Relaxed structures from a DFT study of a Si dangling bond (backed by three C) near the interface of SiO2 on the polar faces of 4H-SiC

They can include metastable forms and reference structures, such as a clean host or a free molecule. Learned potentials proposed many of the starting structures, and made any amorphous part.

A reaction's end (C91H11NO63Si120), relaxed in r2SCAN:
286
Lattice="11.0972 0 0 -0.4268 11.089 0 -0.8096 0.6209 25.9901" pbc="T T T"
C 4.06 4.637 0.502
C 4.931 1.636 0.641
C 3.166 7.632 0.618
C 7.957 1.047 0.732
C 0.969 5.308 0.722
C 6.154 6.869 0.694
C 8.272 9.034 0.696
C 10.848 0.119 0.76
C 1.883 2.39 0.756
C 10.009 3.059 0.781
C 7.031 3.897 0.773
C 9.181 6.075 0.811
C 0.18 8.297 0.797
C 5.3 9.822 0.78
C 2.314 10.569 0.754
Si 3.625 2.903 1.229
Si 2.752 5.859 1.162
Si 6.594 2.182 1.342
Si 5.736 5.137 1.289
Si 7.85 7.329 1.346
Si 4.874 8.092 1.326
Si 1.893 8.826 1.336
Si 7.03 10.328 1.265
Si 1.456 0.669 1.375
Si 0.603 3.587 1.377
Si 8.736 4.326 1.386
Si -0.227 6.593 1.43
Si 9.98 9.507 1.371
Si 4.031 11.049 1.358
Si 9.631 1.372 1.49
C 2.752 5.853 3.121
C 6.595 2.162 3.231
C 3.621 2.908 3.159
C 5.729 5.122 3.192
C 7.876 7.329 3.23
C 4.878 8.082 3.212
C 1.906 8.816 3.227
C 7.035 10.322 3.188
C 4.035 11.046 3.238
C 1.469 0.679 3.256
C 9.602 1.399 3.326
C 0.619 3.62 3.258
C 8.737 4.367 3.26
C -0.22 6.583 3.285
C 10.001 9.531 3.254
Si 5.311 3.398 3.838
Si 2.342 4.137 3.816
Si 4.45 6.351 3.819
Si 1.499 7.083 3.847
Si 6.593 8.582 3.832
Si 6.172 0.44 3.856
Si 3.186 1.19 3.853
Si 0.211 1.907 3.916
Si 8.3 2.644 3.886
Si 10.447 4.855 3.888
Si 7.439 5.605 3.852
Si 9.583 7.815 3.884
Si 3.608 9.317 3.861
Si 0.62 10.037 3.875
Si 8.728 10.762 3.894
C 5.317 3.395 5.741
C 2.347 4.14 5.731
C 7.446 5.61 5.745
C 4.458 6.357 5.727
C 1.498 7.088 5.746
C 6.595 8.579 5.734
C 6.175 0.432 5.751
C 3.189 1.188 5.758
C 0.205 1.913 5.792
C 8.302 2.647 5.768
C 10.447 4.865 5.769
C 9.589 7.821 5.769
C 3.612 9.318 5.757
C 0.626 10.044 5.772
C 8.729 10.769 5.776
Si 1.487 0.685 6.401
Si 9.584 1.411 6.384
Si 6.591 2.153 6.376
Si 3.618 2.91 6.385
Si 0.645 3.645 6.381
Si 8.733 4.377 6.374
Si 5.733 5.126 6.361
Si 2.767 5.859 6.382
Si -0.211 6.594 6.372
Si 7.87 7.341 6.363
Si 4.889 8.081 6.37
Si 1.913 8.813 6.388
Si 10.016 9.547 6.397
Si 7.02 10.292 6.393
Si 4.042 11.041 6.388
C 5.733 5.131 8.248
C 7.872 7.35 8.241
C 1.487 0.692 8.291
C 9.585 1.412 8.257
C 6.59 2.148 8.261
C 3.622 2.909 8.287
C 0.652 3.651 8.262
C 8.74 4.379 8.254
C 2.766 5.862 8.284
C -0.203 6.602 8.251
C 4.894 8.082 8.267
C 1.915 8.816 8.282
C 10.02 9.555 8.283
C 7.022 10.298 8.285
C 4.043 11.041 8.286
Si 7.002 3.88 8.843
Si 9.175 6.136 8.837
Si 7.883 0.937 8.914
Si 4.891 1.674 8.939
Si 1.919 2.425 8.925
Si 10.047 3.127 8.855
Si 4.04 4.632 8.927
Si 1.061 5.369 8.919
Si 6.173 6.851 8.891
Si 3.197 7.585 8.921
Si 0.206 8.321 8.907
Si 8.304 9.066 8.904
Si 5.317 9.803 8.923
Si 2.34 10.544 8.915
Si -0.656 11.287 8.908
C 10.061 3.119 10.718
C 6.997 3.874 10.695
C 9.181 6.146 10.692
C 7.891 0.942 10.823
C 1.919 2.439 10.832
C 4.044 4.641 10.844
C 1.062 5.369 10.837
C 6.179 6.851 10.788
C 3.203 7.591 10.831
C 0.205 8.32 10.801
C 8.305 9.067 10.799
C 5.319 9.803 10.829
C 2.337 10.551 10.803
C -0.657 11.299 10.801
C 4.89 1.678 10.867
Si 8.745 4.38 11.115
Si 1.484 0.706 11.406
Si 6.62 2.184 11.448
Si 5.783 5.119 11.402
Si -0.237 6.59 11.426
Si 7.893 7.323 11.396
Si 1.911 8.827 11.423
Si 10.021 9.568 11.399
Si 7.03 10.301 11.444
Si 9.597 1.448 11.458
Si 3.612 2.929 11.51
Si 0.614 3.646 11.466
Si 2.768 5.877 11.484
Si 4.915 8.076 11.473
Si 4.033 11.025 11.478
C 8.757 4.369 12.841
C 1.491 0.72 13.261
C 5.83 5.104 13.282
C 7.913 7.295 13.293
C 1.897 8.839 13.296
C 10.024 9.588 13.27
C 7.031 10.3 13.331
C 9.597 1.476 13.441
C 6.642 2.192 13.371
C 0.576 3.653 13.42
C 2.778 5.905 13.415
C -0.251 6.571 13.358
C 4.934 8.062 13.414
C 4.034 11.012 13.391
C 3.598 2.953 13.48
Si 7.649 5.462 13.816
Si 8.369 2.903 13.892
Si 10.21 4.817 13.876
Si 9.598 7.849 13.86
Si 0.628 10.098 13.855
Si 8.734 10.803 13.943
Si 6.18 0.45 13.964
Si 3.181 1.174 13.968
Si 0.237 1.904 14.004
Si 5.38 3.424 13.957
Si 4.566 6.306 13.963
Si 1.446 7.151 13.957
Si 6.666 8.549 13.968
Si 3.59 9.251 14.038
Si 2.249 4.223 14.073
C 8.732 4.427 15.166
O 9.523 7.984 15.494
O 0.654 10.259 15.51
O 6.05 0.446 15.575
O 2.967 1.044 15.598
O 5.63 3.593 15.576
O 4.756 6.08 15.594
O 6.974 8.583 15.603
O 3.425 8.984 15.64
O 8.726 10.543 15.577
O 0.447 1.693 15.665
O 1.951 4.514 15.684
N 1.287 7.535 15.7
H 0.738 8.393 15.779
Si 1.543 0.573 16.233
H 0.742 6.85 16.212
Si 8.459 9.037 16.151
H 8.705 4.459 16.253
Si 5.184 4.813 16.54
Si 2.92 8.102 16.991
Si 6.195 0.72 17.148
H 10.394 1.784 17.104
Si 2.454 4.946 17.183
O 7.432 1.747 17.316
O 3.897 4.243 17.342
O 2.672 6.51 17.419
O 6.211 5.227 17.706
O 4.394 8.221 17.747
O 8.742 8.954 17.712
O 4.867 1.44 17.751
O 1.234 11.473 17.823
O 6.037 10.373 17.854
O 10.005 1.534 17.953
O 1.927 8.999 17.959
O 1.502 4.348 18.342
Si 8.581 2.131 18.383
O 8.672 3.756 18.513
Si 5.491 9.01 18.574
O 8.89 6.455 18.704
O 6.712 7.997 18.933
Si 8.323 7.967 18.924
Si 1.448 10.233 18.89
H 0.086 6.832 19.1
H 0.761 7.131 19.052
Si 4.549 2.14 19.183
Si 5.836 4.979 19.304
O 2.983 2.47 19.406
O 5.461 3.42 19.488
Si 8.656 5.048 19.493
O 0.024 9.994 19.618
Si 1.855 3.565 19.727
O 8.141 1.424 19.77
H 4.767 5.861 19.762
O 4.891 9.458 20.001
O 2.517 10.531 20.098
O 7.191 5.196 20.168
O 4.989 1.048 20.278
O 0.485 2.895 20.275
O 8.966 8.585 20.263
O 9.781 4.827 20.628
Si 4.055 10.655 20.652
Si 10.051 9.668 20.785
O 2.385 4.574 20.912
Si 8.628 1.132 21.276
Si -0.569 3.563 21.325
O 9.237 10.971 21.304
O 9.441 2.46 21.756
O 1.05 6.665 21.774
O -0.252 8.995 22.03
O 7.304 0.873 22.19
Si 1.614 5.204 22.199
O 4.476 10.594 22.224
O 0.349 4.202 22.524
Si 0.188 7.63 22.746
Si 5.576 11.472 23.049
O 9.956 6.799 23.2
O 2.503 5.461 23.53
O 5.179 1.531 23.805
O 1.137 7.937 24.032
O 8.818 4.47 24.101
O 4.152 3.701 24.233
O 9.765 2.045 24.324
O 5.065 6.001 24.302
O 3.931 8.195 24.264
O 6.677 8.244 24.277
O 2.385 10.134 24.334
O 8.694 10.392 24.329
O 6.136 10.641 24.308
O -0.009 11.24 24.331
O 2.6 1.609 24.372
Si 9.584 5.884 24.47
Si 3.678 5.168 24.608
Si 4.072 2.201 24.743
Si 5.313 7.521 24.814
Si 2.435 8.575 24.757
Si 7.306 9.675 24.831
Si 1.49 11.333 24.901
Si 9.625 11.635 24.885
Si 8.789 3.131 25.044
O 7.434 2.15 25.321
O -0.097 5.673 25.282
O 8.549 6.776 25.354
H 0.992 3.022 25.651
H 6.253 4.507 25.669
H -0.648 8.87 25.692
H 4.458 10.456 25.678

A reaction's end (C91H11NO63Si120), relaxed in HSE06:
286
Lattice="11.0972 0 0 -0.4268 11.089 0 -0.8096 0.6209 25.9901" pbc="T T T"
C 4.065 4.634 0.508
C 3.176 7.626 0.636
C 7.97 1.049 0.74
C 4.942 1.633 0.657
C 0.976 5.301 0.731
C 6.162 6.864 0.71
C 8.282 9.031 0.715
C 10.857 0.115 0.777
C 1.893 2.382 0.769
C 10.02 3.053 0.8
C 7.038 3.892 0.786
C 9.192 6.069 0.812
C 0.19 8.291 0.813
C 5.311 9.818 0.791
C 2.325 10.562 0.768
Si 3.634 2.898 1.24
Si 2.758 5.853 1.176
Si 5.741 5.13 1.298
Si 4.883 8.087 1.339
Si 7.04 10.328 1.278
Si 1.465 0.663 1.389
Si 6.603 2.177 1.359
Si 0.613 3.58 1.394
Si 8.743 4.321 1.397
Si -0.219 6.586 1.443
Si 7.86 7.322 1.357
Si 1.902 8.82 1.35
Si 9.989 9.502 1.386
Si 4.04 11.044 1.37
Si 9.639 1.367 1.507
C 2.756 5.845 3.127
C 6.599 2.154 3.243
C 3.626 2.901 3.166
C 5.732 5.114 3.198
C 7.881 7.321 3.237
C 4.883 8.075 3.221
C 1.911 8.808 3.237
C 7.04 10.316 3.195
C 4.04 11.039 3.247
C 1.474 0.671 3.266
C 9.607 1.391 3.339
C 0.625 3.611 3.269
C 8.741 4.36 3.268
C -0.216 6.574 3.294
C 10.005 9.524 3.265
Si 5.314 3.39 3.844
Si 2.347 4.128 3.823
Si 4.453 6.344 3.824
Si 6.597 8.575 3.836
Si 6.176 0.432 3.863
Si 3.19 1.182 3.859
Si 0.216 1.898 3.924
Si 8.303 2.636 3.893
Si 10.45 4.847 3.894
Si 7.442 5.597 3.855
Si 1.503 7.075 3.853
Si 9.587 7.806 3.89
Si 3.612 9.31 3.867
Si 0.624 10.029 3.883
Si 8.731 10.753 3.901
C 5.316 3.385 5.742
C 2.348 4.13 5.733
C 7.445 5.6 5.745
C 4.457 6.347 5.726
C 1.498 7.077 5.747
C 6.594 8.57 5.734
C 6.174 0.421 5.753
C 3.188 1.178 5.759
C 0.206 1.902 5.796
C 8.301 2.636 5.771
C 10.447 4.854 5.771
C 9.589 7.811 5.77
C 3.611 9.309 5.759
C 0.626 10.034 5.775
C 8.728 10.758 5.779
Si 1.486 0.673 6.402
Si 9.583 1.4 6.383
Si 6.589 2.143 6.374
Si 3.617 2.898 6.385
Si 0.645 3.634 6.379
Si 8.731 4.366 6.37
Si 5.732 5.116 6.357
Si 2.767 5.848 6.381
Si -0.211 6.583 6.369
Si 7.868 7.332 6.359
Si 4.888 8.071 6.367
Si 1.912 8.803 6.387
Si 10.015 9.536 6.397
Si 7.019 10.282 6.393
Si 4.04 11.031 6.388
C 8.734 4.365 8.246
C 5.728 5.119 8.239
C -0.208 6.589 8.244
C 7.865 7.34 8.232
C 1.483 0.678 8.29
C 9.581 1.399 8.252
C 6.583 2.134 8.255
C 3.617 2.893 8.282
C 0.649 3.636 8.256
C 2.762 5.848 8.277
C 4.889 8.07 8.26
C 1.91 8.804 8.276
C 10.015 9.542 8.279
C 7.017 10.287 8.281
C 4.037 11.029 8.282
Si 10.044 3.115 8.843
Si 6.994 3.866 8.83
Si 9.167 6.124 8.82
Si 7.877 0.927 8.907
Si 4.885 1.659 8.936
Si 1.913 2.409 8.922
Si 4.036 4.616 8.914
Si 1.056 5.354 8.91
Si 6.167 6.839 8.882
Si 3.191 7.573 8.912
Si 0.202 8.308 8.899
Si 8.3 9.053 8.896
Si 5.31 9.791 8.914
Si 2.335 10.53 8.912
Si -0.661 11.274 8.902
C 10.055 3.105 10.701
C 6.985 3.857 10.679
C 9.166 6.131 10.667
C 7.88 0.934 10.812
C 1.91 2.418 10.827
C 4.039 4.618 10.819
C 1.053 5.353 10.82
C 6.167 6.838 10.776
C 3.192 7.576 10.815
C 0.197 8.304 10.789
C 8.297 9.055 10.787
C 5.307 9.791 10.813
C 2.328 10.532 10.799
C -0.666 11.284 10.791
C 4.881 1.659 10.863
Si 8.734 4.365 11.085
Si 1.473 0.683 11.402
Si 9.589 1.439 11.44
Si 6.607 2.173 11.442
Si 5.773 5.101 11.382
Si -0.257 6.572 11.398
Si 7.883 7.308 11.377
Si 1.9 8.808 11.418
Si 10.015 9.552 11.387
Si 7.018 10.291 11.419
Si 3.603 2.911 11.497
Si 0.605 3.63 11.453
Si 2.766 5.852 11.451
Si 4.899 8.067 11.452
Si 4.023 11.005 11.473
C 8.74 4.351 12.809
C 1.476 0.685 13.259
C 5.819 5.089 13.26
C -0.288 6.546 13.305
C 7.898 7.279 13.27
C 1.881 8.806 13.297
C 10.015 9.57 13.255
C 7.015 10.293 13.297
C 9.585 1.469 13.407
C 6.623 2.186 13.371
C 0.563 3.635 13.404
C 2.786 5.869 13.356
C 4.915 8.059 13.387
C 4.019 10.987 13.393
C 3.583 2.932 13.461
Si 10.193 4.8 13.84
Si 7.637 5.446 13.783
Si 9.584 7.833 13.843
Si 8.356 2.891 13.862
Si 4.56 6.303 13.92
Si 1.423 7.082 13.894
Si 6.653 8.541 13.924
Si 0.617 10.056 13.88
Si 8.722 10.796 13.891
Si 6.168 0.438 13.954
Si 3.162 1.155 13.953
Si 0.225 1.881 13.985
Si 5.354 3.422 13.955
Si 2.243 4.208 14.038
Si 3.564 9.221 14.034
C 8.718 4.413 15.127
H 1.275 7.155 15.345
O 4.805 6.157 15.548
O 9.494 7.987 15.475
O 6.949 8.597 15.549
O 0.669 10.217 15.529
O 8.705 10.563 15.517
O 6.052 0.446 15.566
O 2.951 1.033 15.581
O 0.427 1.66 15.645
O 5.536 3.633 15.583
O 1.967 4.516 15.65
O 3.372 8.936 15.658
Si 8.424 9.068 16.095
Si 1.532 0.551 16.213
H 8.693 4.445 16.213
Si 5.194 4.907 16.52
Si 6.188 0.719 17.14
H 10.347 1.733 17.065
Si 2.411 5.147 17.084
O 2.476 6.765 17.103
Si 3.157 8.25 17.129
O 7.411 1.748 17.341
O 3.87 4.542 17.369
H -0.569 7.034 17.395
O 8.641 9.075 17.65
O 4.842 1.423 17.728
O 6.244 5.261 17.685
O 4.596 8.159 17.831
O 6.047 10.385 17.841
O 1.244 11.495 17.813
O 9.989 1.5 17.929
H 0.093 8.419 17.897
O 2.141 9.121 18.06
N -0.46 7.634 18.203
O 1.517 4.613 18.326
Si 8.576 2.076 18.406
O 8.656 3.684 18.599
O 8.713 6.324 18.696
Si 5.691 9.026 18.662
Si 8.605 7.954 18.848
H 0.09 7.117 18.88
Si 1.544 10.351 18.948
O 6.925 8.088 19.042
Si 4.509 2.178 19.126
O 2.94 2.554 19.266
Si 5.812 5.019 19.273
O 5.381 3.477 19.388
Si 1.869 3.695 19.636
Si 8.569 4.985 19.556
H 4.775 5.945 19.717
O 0.141 10.047 19.682
O 8.175 1.332 19.784
O 4.95 9.532 20.005
O 0.488 3.034 20.151
O 7.11 5.1 20.237
O 2.584 10.649 20.157
O 4.992 1.152 20.268
O 9.134 8.566 20.254
O 9.719 4.848 20.683
Si 4.137 10.742 20.662
Si -0.955 9.674 20.823
O 2.435 4.622 20.868
Si 8.693 1.11 21.288
Si -0.543 3.594 21.281
O 9.293 10.948 21.344
O 9.536 2.433 21.711
O 1.063 6.667 21.751
O -0.174 9.005 22.078
O 7.38 0.908 22.233
Si 1.658 5.212 22.169
O 4.556 10.671 22.223
O 0.407 4.195 22.472
Si 0.226 7.616 22.765
Si 5.646 11.519 23.08
O 9.995 6.789 23.224
O 2.537 5.461 23.503
O 5.236 1.561 23.843
O 1.183 7.885 24.047
O 8.84 4.464 24.125
O 4.147 3.698 24.247
O 9.76 2.034 24.334
O 5.073 6.001 24.319
O 3.951 8.201 24.287
O 6.688 8.246 24.304
O 2.373 10.113 24.344
O 6.173 10.651 24.325
O 2.641 1.583 24.381
O 8.721 10.377 24.361
O 0.006 11.261 24.35
Si 9.602 5.877 24.49
Si 3.687 5.168 24.612
Si 4.096 2.2 24.762
Si 5.326 7.519 24.834
Si 2.453 8.563 24.778
Si 7.326 9.671 24.854
Si 1.505 11.326 24.916
Si 9.637 11.633 24.905
Si 8.802 3.124 25.066
O -0.09 5.663 25.311
O 7.452 2.148 25.356
O 8.567 6.766 25.371
H 1 3.012 25.665
H 6.258 4.499 25.682
H -0.641 8.868 25.708
H 4.471 10.449 25.689

A reaction's end (C91H11NO63Si120), relaxed in HSE06:
286
Lattice="11.0972 0 0 -0.4268 11.089 0 -0.8096 0.6209 25.9901" pbc="T T T"
C 4.061 4.634 0.511
C 3.165 7.628 0.627
C 7.964 1.05 0.74
C 4.938 1.633 0.651
C 0.97 5.304 0.73
C 6.154 6.866 0.707
C 8.272 9.036 0.707
C 10.851 0.117 0.778
C 1.888 2.385 0.771
C 10.014 3.056 0.801
C 7.034 3.895 0.786
C 9.185 6.073 0.812
C 0.183 8.295 0.812
C 5.305 9.821 0.789
C 2.318 10.566 0.769
Si 3.631 2.899 1.239
Si 2.753 5.855 1.174
Si 5.737 5.133 1.299
Si 4.874 8.09 1.334
Si 1.896 8.823 1.348
Si 7.034 10.331 1.278
Si 1.46 0.667 1.39
Si 6.598 2.18 1.357
Si 0.608 3.583 1.393
Si 8.739 4.325 1.398
Si -0.224 6.59 1.442
Si 7.853 7.326 1.352
Si 9.981 9.504 1.383
Si 4.035 11.047 1.368
Si 9.634 1.369 1.507
C 2.755 5.85 3.126
C 6.598 2.159 3.241
C 3.626 2.904 3.166
C 5.732 5.119 3.199
C 7.879 7.326 3.235
C 4.88 8.079 3.218
C 1.91 8.812 3.236
C 7.038 10.32 3.195
C 4.039 11.043 3.246
C 1.473 0.675 3.268
C 9.606 1.395 3.34
C 0.624 3.616 3.269
C 8.74 4.365 3.269
C -0.216 6.579 3.294
C 10.003 9.528 3.264
Si 5.314 3.395 3.844
Si 2.347 4.133 3.822
Si 4.452 6.349 3.824
Si 6.596 8.579 3.834
Si 6.176 0.437 3.862
Si 3.19 1.187 3.859
Si 0.216 1.904 3.924
Si 8.303 2.642 3.893
Si 10.45 4.852 3.895
Si 7.442 5.603 3.856
Si 1.503 7.079 3.852
Si 9.586 7.811 3.889
Si 3.611 9.314 3.866
Si 0.624 10.033 3.882
Si 8.73 10.758 3.901
C 5.321 3.392 5.743
C 2.352 4.137 5.732
C 7.449 5.606 5.746
C 4.461 6.354 5.727
C 1.503 7.084 5.747
C 6.598 8.575 5.734
C 6.178 0.428 5.753
C 3.193 1.185 5.76
C 0.21 1.909 5.796
C 8.305 2.644 5.771
C 10.451 4.86 5.771
C 9.593 7.817 5.771
C 3.616 9.315 5.759
C 0.63 10.04 5.775
C 8.732 10.764 5.78
Si 1.491 0.68 6.4
Si 9.588 1.407 6.382
Si 6.594 2.149 6.374
Si 3.622 2.906 6.385
Si 0.65 3.641 6.379
Si 8.736 4.373 6.372
Si 5.736 5.122 6.359
Si 2.771 5.855 6.381
Si -0.206 6.59 6.37
Si 7.873 7.338 6.36
Si 4.893 8.077 6.367
Si 1.917 8.809 6.388
Si 10.02 9.542 6.397
Si 7.023 10.288 6.392
Si 4.046 11.038 6.387
C 5.736 5.127 8.242
C -0.198 6.597 8.245
C 7.875 7.346 8.235
C 1.492 0.687 8.288
C 9.589 1.406 8.252
C 6.593 2.142 8.255
C 3.626 2.904 8.283
C 0.657 3.646 8.257
C 8.744 4.375 8.25
C 2.77 5.857 8.28
C 4.898 8.078 8.262
C 1.92 8.812 8.278
C 10.024 9.549 8.28
C 7.025 10.293 8.281
C 4.047 11.037 8.281
Si 10.053 3.121 8.845
Si 7.004 3.874 8.831
Si 9.18 6.133 8.826
Si 7.887 0.932 8.907
Si 4.894 1.669 8.933
Si 1.923 2.42 8.919
Si 4.043 4.627 8.92
Si 1.066 5.364 8.914
Si 6.177 6.846 8.883
Si 3.202 7.58 8.914
Si 0.211 8.316 8.9
Si 8.308 9.061 8.896
Si 5.32 9.798 8.917
Si 2.345 10.54 8.908
Si -0.652 11.282 8.901
C 10.069 3.11 10.704
C 6.999 3.867 10.679
C 9.188 6.143 10.678
C 7.895 0.937 10.812
C 1.924 2.434 10.822
C 4.048 4.634 10.832
C 1.067 5.363 10.828
C 6.183 6.846 10.775
C 3.208 7.584 10.82
C 0.211 8.313 10.791
C 8.309 9.061 10.788
C 5.322 9.798 10.819
C 2.343 10.546 10.793
C -0.653 11.293 10.79
C 4.894 1.672 10.856
Si 8.751 4.374 11.085
Si 1.488 0.701 11.39
Si 9.602 1.442 11.445
Si 6.624 2.178 11.432
Si 5.787 5.113 11.384
Si -0.232 6.583 11.415
Si 7.898 7.316 11.38
Si 1.917 8.822 11.407
Si 10.025 9.561 11.382
Si 7.034 10.296 11.429
Si 3.616 2.922 11.498
Si 0.618 3.64 11.456
Si 2.773 5.87 11.472
Si 4.919 8.07 11.46
Si 4.038 11.02 11.468
C 8.764 4.362 12.807
C 1.494 0.714 13.244
C 10.029 9.58 13.25
C 6.646 2.186 13.349
C 5.835 5.098 13.26
C -0.244 6.562 13.345
C 7.918 7.284 13.273
C 1.904 8.835 13.276
C 7.035 10.294 13.315
C 9.599 1.469 13.421
C 0.579 3.646 13.408
C 2.785 5.898 13.4
C 4.94 8.056 13.396
C 4.04 11.006 13.38
C 3.602 2.947 13.463
Si 10.21 4.807 13.849
Si 7.653 5.449 13.782
Si 9.603 7.84 13.839
Si 0.633 10.092 13.831
Si 6.186 0.447 13.95
Si 8.37 2.897 13.856
Si 5.385 3.42 13.936
Si 4.574 6.299 13.944
Si 1.457 7.148 13.938
Si 6.674 8.541 13.945
Si 8.738 10.793 13.922
Si 3.182 1.168 13.951
Si 0.239 1.895 13.986
Si 3.595 9.244 14.023
Si 2.256 4.216 14.057
C 8.72 4.407 15.12
O 9.528 7.974 15.47
O 0.656 10.249 15.482
O 6.072 0.461 15.56
O 2.961 1.036 15.577
O 0.444 1.677 15.645
O 5.638 3.594 15.551
O 4.772 6.074 15.57
O 6.983 8.572 15.575
O 3.431 8.98 15.623
O 8.732 10.527 15.553
O 1.974 4.496 15.671
N 1.311 7.544 15.675
H 0.761 8.4 15.745
Si 8.464 9.024 16.124
Si 1.541 0.558 16.21
H 8.687 4.432 16.204
H 0.767 6.858 16.184
Si 5.199 4.811 16.517
H -0.28 5.279 16.934
Si 2.904 8.099 16.968
Si 6.2 0.723 17.137
H 10.39 1.79 17.079
H -0.663 5.906 17.054
Si 2.473 4.944 17.166
O 7.441 1.738 17.329
O 3.916 4.248 17.326
O 2.673 6.506 17.39
O 4.875 1.45 17.732
O 6.222 5.218 17.688
O 4.367 8.238 17.745
O 8.74 8.932 17.685
O 6.019 10.372 17.837
O 1.232 11.444 17.798
O 10.015 1.57 17.94
O 1.894 8.968 17.944
O 1.537 4.355 18.342
Si 8.59 2.145 18.383
O 8.667 3.77 18.511
Si 5.479 9.013 18.561
O 8.903 6.472 18.746
O 6.704 8.002 18.907
Si 8.313 7.978 18.918
Si 1.446 10.211 18.873
Si 4.554 2.14 19.165
Si 5.836 4.974 19.283
O 2.991 2.468 19.399
O 5.462 3.418 19.478
Si 8.654 5.052 19.503
O 0.032 9.982 19.623
Si 1.874 3.57 19.724
H 4.765 5.859 19.733
O 8.176 1.439 19.776
O 4.905 9.457 19.998
O 2.529 10.514 20.067
O 7.182 5.197 20.158
O 8.942 8.623 20.247
O 4.99 1.042 20.251
O 0.499 2.912 20.265
O 9.77 4.811 20.64
Si 4.06 10.654 20.635
Si 10.051 9.669 20.784
O 2.406 4.573 20.911
Si 8.647 1.136 21.281
Si -0.554 3.56 21.324
O 9.251 10.973 21.313
O 9.474 2.448 21.769
O 1.054 6.656 21.764
O -0.266 8.969 22.021
O 7.314 0.881 22.183
Si 1.631 5.201 22.193
O 4.481 10.613 22.207
O 0.37 4.199 22.515
Si 0.195 7.616 22.743
Si 5.584 11.48 23.038
O 9.974 6.78 23.218
O 2.515 5.456 23.526
O 5.19 1.532 23.81
O 1.15 7.932 24.019
O 8.825 4.466 24.131
O 4.155 3.697 24.245
O 9.761 2.04 24.347
O 5.064 6.001 24.317
O 3.932 8.195 24.281
O 6.677 8.244 24.302
O 6.144 10.639 24.291
O 2.613 1.6 24.387
O 2.378 10.128 24.35
O 8.699 10.391 24.355
O -0.006 11.248 24.352
Si 9.592 5.877 24.491
Si 3.681 5.164 24.615
Si 4.082 2.196 24.751
Si 5.312 7.52 24.83
Si 2.435 8.571 24.765
Si 7.305 9.679 24.842
Si 1.494 11.332 24.918
Si 9.628 11.634 24.907
Si 8.793 3.126 25.069
O -0.096 5.673 25.309
O 7.44 2.149 25.353
O 8.56 6.77 25.372
H 0.996 3.014 25.667
H 6.255 4.504 25.682
H -0.646 8.87 25.707
H 4.467 10.455 25.687
